Relaxed structures: I4/mmm Sr3Ti2O7(001) on Fd-3m Ge(110)

3 cells of Sr3Ti2O7(001) on 2 of Ge(110), with [010] along [1-10]; the film is strained by +2.7% and −3.2% in the plane and +0.4% along its normal. The learned potential PET-MAD placed the film on the substrate, for up to three pairs of terminations. DFT then relaxed up to 6 Å on each side of the interface, with the rest of the substrate held and the rest of the film rigid, and the same atoms of each slab alone.

The interface (44 Ge, 4 H, 42 O, 18 Sr and 12 Ti atoms), relaxed in r2SCAN+rVV10:
120
Lattice="4.0008 0 0 0 11.316 0 0 0 56" pbc="T T F"
H 0.011 1.942 6.919
H 2.002 5.136 6.915
H 0.011 7.6 6.919
H 2.002 10.794 6.915
Ge 0.004 2.852 8.161
Ge 2.004 4.229 8.161
Ge 0.004 8.509 8.161
Ge 2.004 9.887 8.161
Ge 2.004 0.001 10.133
Ge 0.004 1.418 10.132
Ge 2.004 5.659 10.133
Ge 0.004 7.076 10.132
Ge 0.002 2.829 12.135
Ge 2.003 4.246 12.134
Ge 0.002 8.487 12.135
Ge 2.003 9.904 12.134
Ge 2 0 14.135
Ge 0 1.414 14.135
Ge 2 5.658 14.135
Ge 0 7.073 14.135
Ge 0 2.829 16.136
Ge 2 4.244 16.136
Ge 0 8.487 16.136
Ge 2 9.902 16.136
Ge 2 0 18.136
Ge 0 1.414 18.136
Ge 2 5.658 18.136
Ge 0 7.073 18.136
Ge 0 2.829 20.137
Ge 2 4.244 20.137
Ge 0 8.487 20.137
Ge 2 9.902 20.137
Ge 2 0 22.137
Ge 0 1.414 22.137
Ge 2 5.658 22.137
Ge 0 7.073 22.137
Ge 0 2.872 24.108
Ge 2 9.86 24.106
Ge 2 4.286 24.153
Ge 4 8.441 24.215
Ge 4 1.36 26.058
Ge 2 5.721 26.147
Ge 2 11.276 26.074
Ge 0 7.152 26.372
Ge 3.995 3.142 27.662
Ge 2.008 10.189 28.213
Ge 1.994 4.426 28.272
Ge 0.007 8.745 28.394
O 0.008 8.081 30.118
Sr 2.016 6.597 30.87
O 3.977 1.141 31.12
Sr 1.999 2.878 31.085
O 3.973 4.569 31.103
Sr 1.955 10.536 31.185
O 3.903 6.689 32.799
O 1.931 8.522 32.823
O 3.924 10.34 32.752
Ti 3.987 1.032 32.947
Ti 0.02 4.758 32.888
O 1.95 4.766 33.01
O 1.956 0.962 33.05
Ti 0.058 8.508 33.099
O 3.937 2.869 33.209
Sr 1.98 2.894 34.94
Sr 2.014 6.519 34.948
O 3.994 8.531 34.904
O 3.982 0.845 34.995
O 3.982 4.861 35.002
Sr 2.004 10.511 34.984
O 1.99 0.978 36.924
O 3.99 2.864 36.926
O 1.99 4.75 36.924
O 3.99 6.636 36.926
O 1.99 8.522 36.924
O 3.99 10.408 36.926
Ti 3.991 0.979 36.954
Ti 3.991 4.751 36.954
Ti 3.991 8.523 36.954
Sr 1.991 2.864 38.734
Sr 1.991 6.636 38.734
Sr 1.991 10.408 38.734
O 3.991 0.979 38.917
O 3.991 4.751 38.917
O 3.991 8.523 38.917
O 1.991 2.864 41.218
O 1.991 6.636 41.218
O 1.991 10.408 41.218
Sr 3.991 0.978 41.401
Sr 3.991 4.75 41.401
Sr 3.991 8.522 41.401
O 1.99 0.978 43.208
Ti 1.991 2.864 43.18
O 3.991 2.864 43.211
O 1.99 4.75 43.208
Ti 1.991 6.636 43.18
O 3.991 6.636 43.211
O 1.99 8.522 43.208
Ti 1.991 10.408 43.18
O 3.991 10.408 43.211
Sr 3.996 0.978 45.139
Sr 3.996 4.75 45.139
Sr 3.996 8.522 45.139
O 1.988 2.865 45.152
O 1.988 6.637 45.152
O 1.988 10.409 45.152
O 1.972 0.977 47.111
O 3.979 2.865 47.129
O 1.972 4.749 47.111
O 3.979 6.637 47.129
O 1.972 8.521 47.111
O 3.979 10.409 47.129
Ti 2.009 2.866 47.161
Ti 2.009 6.638 47.161
Ti 2.009 10.41 47.161
Sr 0.003 0.981 48.876
Sr 0.003 4.753 48.876
Sr 0.003 8.525 48.876
O 1.983 2.863 49.072
O 1.983 6.635 49.072
O 1.983 10.407 49.072

The strained slab of I4/mmm Sr3Ti2O7(001) alone (42 O, 18 Sr and 12 Ti atoms), relaxed in r2SCAN+rVV10:
72
Lattice="4.0008 0 0 0 11.316 0 0 0 32" pbc="T T F"
O 0.021 0.987 6.988
O 0.021 4.759 6.989
O 0.02 8.531 6.988
Sr 1.939 2.873 7.18
Sr 1.941 6.645 7.181
Sr 1.942 10.417 7.181
O 2.03 0.987 8.938
Ti 3.933 0.987 8.906
O 2.03 4.759 8.938
Ti 3.933 4.759 8.907
O 2.03 8.531 8.938
Ti 3.936 8.531 8.906
O 0.058 2.873 8.955
O 0.057 6.645 8.955
O 0.057 10.417 8.955
O 0.003 0.987 10.912
Sr 1.966 2.873 10.928
O 0.003 4.759 10.912
Sr 1.967 6.645 10.928
O 0.003 8.531 10.912
Sr 1.967 10.417 10.928
O 1.99 0.987 12.859
Ti 3.99 0.987 12.889
O 3.99 2.873 12.861
O 1.99 4.759 12.859
Ti 3.99 4.759 12.889
O 3.99 6.645 12.861
O 1.99 8.531 12.859
Ti 3.99 8.531 12.889
O 3.99 10.417 12.861
Sr 1.99 2.873 14.669
Sr 1.99 6.645 14.669
Sr 1.99 10.417 14.669
O 3.99 0.987 14.852
O 3.99 4.759 14.852
O 3.99 8.531 14.852
O 1.99 2.873 17.153
O 1.99 6.645 17.153
O 1.99 10.417 17.153
Sr 3.99 0.987 17.336
Sr 3.99 4.759 17.336
Sr 3.99 8.531 17.336
O 1.99 0.987 19.143
Ti 1.99 2.873 19.115
O 3.99 2.873 19.146
O 1.99 4.759 19.143
Ti 1.99 6.645 19.115
O 3.99 6.645 19.146
O 1.99 8.531 19.143
Ti 1.99 10.417 19.115
O 3.99 10.417 19.146
Sr 3.996 0.987 21.074
O 1.987 2.874 21.087
Sr 3.996 4.759 21.074
O 1.987 6.646 21.087
Sr 3.996 8.531 21.074
O 1.987 10.418 21.087
O 1.971 0.986 23.046
O 1.971 4.758 23.046
O 1.971 8.53 23.046
Ti 2.008 2.875 23.096
O 3.978 2.874 23.064
Ti 2.008 6.647 23.096
O 3.978 6.646 23.064
Ti 2.008 10.419 23.096
O 3.978 10.418 23.064
Sr 0.003 0.99 24.811
Sr 0.003 4.762 24.811
Sr 0.003 8.534 24.811
O 1.982 2.872 25.007
O 1.982 6.644 25.007
O 1.982 10.416 25.007
